Relaxed point defects in LuScPd (Pnma)

Each is one defect in a periodic cell, named by the atoms that it adds and removes. Nearby atoms may have rearranged, and its site needn't be the most stable one. Unless it was free, the lattice is the bulk crystal's, which may come from another functional.

One interstitial H atom (HLu8Pd8Sc8), relaxed in r2SCAN with the lattice free:
25
Lattice="6.8014 4.6321 -0.0289 -13.6029 0 0.0577 -6.8365 -9.2641 8.3669" pbc="T T T"
Sc 2.455 3.469 0.615
Sc -4.342 3.469 0.671
Pd -1.695 3.469 0.892
Pd 5.119 3.469 0.852
Lu -6.651 1.138 1.524
Lu 0.15 1.167 1.495
Lu -3.247 1.103 2.725
Lu 3.554 1.203 2.696
Pd -11.855 -1.163 3.255
Pd -5.128 -1.163 3.375
Sc -7.794 -1.163 3.616
Sc -0.914 -1.163 3.575
Sc -12.627 -3.48 4.884
Sc -5.826 -3.479 4.855
Pd -1.711 -3.48 5.039
H 0.918 -1.163 4.995
Pd -8.513 -3.479 5.068
Lu -17.168 -5.795 5.71
Lu -10.329 -5.795 5.677
Lu -13.748 -5.795 6.951
Lu -6.972 -5.795 6.97
Pd -18.726 -8.105 7.617
Pd -11.924 -8.118 7.588
Sc -16.058 -8.108 7.785
Sc -9.257 -8.115 7.756
